Relaxed surfaces of AgSTe (P213)

Miller indices refer to the conventional cell with roughly a = 6.5 Å. A slab's termination, or an adsorbate's site, needn't be the most stable one. Unless it was free, the lattice is the bulk crystal's, which may come from another functional.

A (100) slab with O added as an adsorbate (8 Ag, 1 O, 8 S and 8 Te atoms), relaxed in r2SCAN with the first 12 atoms held:
25
Lattice="6.6179 0 0 0 6.6179 0 0 0 25.7622" pbc="T T F"
Te 2.605 0.821 5.888
S 0.753 4.152 6.086
Ag 0.015 6.567 6.745
Ag 3.151 3.489 6.869
Te 5.895 2.672 7.211
S 3.986 6.03 7.243
S 2.639 2.534 9.386
Te 0.757 5.801 9.382
Ag 3.473 0.055 9.837
Ag 0.073 3.076 10.026
S 5.975 0.57 10.702
Te 4.019 3.942 10.694
Te 2.611 0.52 12.648
S 0.68 3.848 12.649
Ag 6.584 6.303 13.26
Ag 3.199 3.303 13.395
Te 5.882 2.399 13.934
S 4.075 5.82 14.009
S 2.577 2.479 15.833
Ag 4.177 0.533 16.231
Te 0.52 5.439 16.433
Ag 6.592 2.637 16.647
O 2.42 5.51 17.095
Te 3.443 3.838 17.559
S 6.084 0.443 17.836

A (100) slab with O added as an adsorbate (8 Ag, 1 O, 8 S and 8 Te atoms), relaxed in r2SCAN with the first 12 atoms held:
25
Lattice="6.6179 0 0 0 6.6179 0 0 0 25.7622" pbc="T T F"
Te 2.605 0.821 5.888
S 0.753 4.152 6.086
Ag 0.015 6.567 6.745
Ag 3.151 3.489 6.869
Te 5.895 2.672 7.211
S 3.986 6.03 7.243
S 2.639 2.534 9.386
Te 0.757 5.801 9.382
Ag 3.473 0.055 9.837
Ag 0.073 3.076 10.026
S 5.975 0.57 10.702
Te 4.019 3.942 10.694
Te 2.62 0.666 12.589
S 0.655 3.86 12.605
Ag 6.535 6.427 13.18
Ag 3.168 3.386 13.452
S 3.985 5.844 13.892
Te 5.87 2.529 13.988
Te 0.708 5.869 15.917
S 2.714 2.659 16.098
Ag 3.477 0.08 16.417
Ag 0.177 3.126 16.565
S 5.894 0.674 17.114
Te 3.492 4.163 17.811
O 5.261 3.688 18.081

A (100) slab with O added as an adsorbate (8 Ag, 1 O, 8 S and 8 Te atoms), relaxed in r2SCAN with the first 12 atoms held:
25
Lattice="6.6179 0 0 0 6.6179 0 0 0 25.7622" pbc="T T F"
Te 2.605 0.821 5.888
S 0.753 4.152 6.086
Ag 0.015 6.567 6.745
Ag 3.151 3.489 6.869
Te 5.895 2.672 7.211
S 3.986 6.03 7.243
S 2.639 2.534 9.386
Te 0.757 5.801 9.382
Ag 3.473 0.055 9.837
Ag 0.073 3.076 10.026
S 5.975 0.57 10.702
Te 4.019 3.942 10.694
Te 2.6 0.579 12.606
S 0.669 3.861 12.611
Ag 6.533 6.352 13.239
Ag 3.192 3.311 13.417
Te 5.9 2.448 13.926
S 4.002 5.814 13.926
S 2.744 2.555 16.01
Te 0.721 5.844 16.069
Ag 3.347 0.026 16.451
Ag 0.113 3.108 16.572
Te 4.099 3.99 17.348
S 6.444 0.812 17.709
O 4.995 0.472 18.036

A (100) slab with O added as an adsorbate (8 Ag, 1 O, 8 S and 8 Te atoms), relaxed in r2SCAN with the first 12 atoms held:
25
Lattice="6.6179 0 0 0 6.6179 0 0 0 25.7622" pbc="T T F"
Te 2.605 0.821 5.888
S 0.753 4.152 6.086
Ag 0.015 6.567 6.745
Ag 3.151 3.489 6.869
Te 5.895 2.672 7.211
S 3.986 6.03 7.243
S 2.639 2.534 9.386
Te 0.757 5.801 9.382
Ag 3.473 0.055 9.837
Ag 0.073 3.076 10.026
S 5.975 0.57 10.702
Te 4.019 3.942 10.694
Te 2.591 0.614 12.558
S 0.659 3.873 12.604
Ag 6.564 6.379 13.323
Ag 3.143 3.336 13.442
Te 5.858 2.489 13.919
S 4 5.83 13.851
S 2.72 2.669 16.086
Te 0.8 5.942 16.094
Ag 3.5 0.099 16.392
Ag 0.082 3.256 16.545
S 5.823 0.846 17.294
Te 4.098 4.098 17.422
O 5.875 0.599 18.759

A (100) slab (8 Ag, 8 S and 8 Te atoms), relaxed in r2SCAN with the first 12 atoms held:
24
Lattice="6.6179 0 0 0 6.6179 0 0 0 25.7622" pbc="T T F"
Te 2.605 0.821 5.888
S 0.753 4.152 6.086
Ag 0.015 6.567 6.745
Ag 3.151 3.489 6.869
Te 5.895 2.672 7.211
S 3.986 6.03 7.243
S 2.639 2.534 9.386
Te 0.757 5.801 9.382
Ag 3.473 0.055 9.837
Ag 0.073 3.076 10.026
S 5.975 0.57 10.702
Te 4.019 3.942 10.694
Te 2.596 0.528 12.661
S 0.699 3.804 12.666
Ag 6.566 6.245 13.218
Ag 3.207 3.283 13.433
Te 5.904 2.338 13.926
S 4.064 5.795 13.982
S 2.819 2.486 15.97
Ag 4.253 0.308 16.294
Ag 0.192 2.229 16.541
Te 0.483 5.142 16.522
Te 3.04 4.339 17.484
S 6.221 0.267 17.929

A (100) slab with OH added as an adsorbate (8 Ag, 1 H, 1 O, 8 S and 8 Te atoms), relaxed in r2SCAN with the first 12 atoms held:
26
Lattice="6.6179 0 0 0 6.6179 0 0 0 25.7622" pbc="T T F"
Te 2.605 0.821 5.888
S 0.753 4.152 6.086
Ag 0.015 6.567 6.745
Ag 3.151 3.489 6.869
Te 5.895 2.672 7.211
S 3.986 6.03 7.243
S 2.639 2.534 9.386
Te 0.757 5.801 9.382
Ag 3.473 0.055 9.837
Ag 0.073 3.076 10.026
S 5.975 0.57 10.702
Te 4.019 3.942 10.694
S 0.593 3.843 12.648
Te 2.549 0.593 12.656
Ag 6.492 6.361 13.289
Ag 3.094 3.325 13.375
Te 5.775 2.47 13.967
S 3.93 5.78 13.973
Te 0.664 5.825 16.063
Ag 3.397 0.118 16.417
S 2.546 2.545 16.493
Ag 6.602 3.075 16.638
S 5.809 0.667 17.223
Te 4.031 4.043 17.536
O 3.524 3.81 19.432
H 3.928 2.999 19.765

A (100) slab with OH added as an adsorbate (8 Ag, 1 H, 1 O, 8 S and 8 Te atoms), relaxed in r2SCAN with the first 12 atoms held:
26
Lattice="6.6179 0 0 0 6.6179 0 0 0 25.7622" pbc="T T F"
Te 2.605 0.821 5.888
S 0.753 4.152 6.086
Ag 0.015 6.567 6.745
Ag 3.151 3.489 6.869
Te 5.895 2.672 7.211
S 3.986 6.03 7.243
S 2.639 2.534 9.386
Te 0.757 5.801 9.382
Ag 3.473 0.055 9.837
Ag 0.073 3.076 10.026
S 5.975 0.57 10.702
Te 4.019 3.942 10.694
Te 2.593 0.65 12.605
S 0.667 3.859 12.606
Ag 6.514 6.393 13.205
Ag 3.169 3.395 13.435
Te 5.863 2.5 13.943
S 3.981 5.851 13.918
Te 0.653 5.802 15.962
S 2.849 2.598 16.058
Ag 3.421 0.039 16.419
Ag 0.16 2.949 16.517
S 5.849 0.582 17.26
Te 3.168 4.131 17.833
H 5.491 4.825 18.131
O 5.128 3.926 18.238

A (100) slab with OH added as an adsorbate (8 Ag, 1 H, 1 O, 8 S and 8 Te atoms), relaxed in r2SCAN with the first 12 atoms held:
26
Lattice="6.6179 0 0 0 6.6179 0 0 0 25.7622" pbc="T T F"
Te 2.605 0.821 5.888
S 0.753 4.152 6.086
Ag 0.015 6.567 6.745
Ag 3.151 3.489 6.869
Te 5.895 2.672 7.211
S 3.986 6.03 7.243
S 2.639 2.534 9.386
Te 0.757 5.801 9.382
Ag 3.473 0.055 9.837
Ag 0.073 3.076 10.026
S 5.975 0.57 10.702
Te 4.019 3.942 10.694
Te 2.596 0.653 12.593
S 0.676 3.871 12.613
Ag 6.537 6.398 13.225
Ag 3.182 3.393 13.433
S 3.996 5.859 13.897
Te 5.873 2.517 13.951
S 2.77 2.584 16.002
Te 0.64 5.8 16.03
Ag 3.462 0.042 16.371
Ag 0.088 3.043 16.531
S 5.849 0.667 17.228
Te 3.186 4.122 17.765
O 5.067 3.594 18.315
H 5.016 2.788 18.848

A (100) slab (8 Ag, 8 S and 8 Te atoms), relaxed in r2SCAN with the first 12 atoms held:
24
Lattice="6.6179 0 0 0 6.6179 0 0 0 25.7622" pbc="T T F"
Te 2.605 0.821 5.888
S 0.753 4.152 6.086
Ag 0.015 6.567 6.745
Ag 3.151 3.489 6.869
Te 5.895 2.672 7.211
S 3.986 6.03 7.243
S 2.639 2.534 9.386
Te 0.757 5.801 9.382
Ag 3.473 0.055 9.837
Ag 0.073 3.076 10.026
S 5.975 0.57 10.702
Te 4.019 3.942 10.694
Te 2.6 0.629 12.57
S 0.653 3.885 12.564
Ag 6.547 6.397 13.236
Ag 3.149 3.354 13.433
Te 5.872 2.501 13.884
S 3.988 5.831 13.862
S 2.653 2.716 16.044
Te 0.746 5.985 16.036
Ag 3.488 0.175 16.389
Ag 0.015 3.262 16.526
S 5.885 0.843 17.156
Te 4.04 4.136 17.378
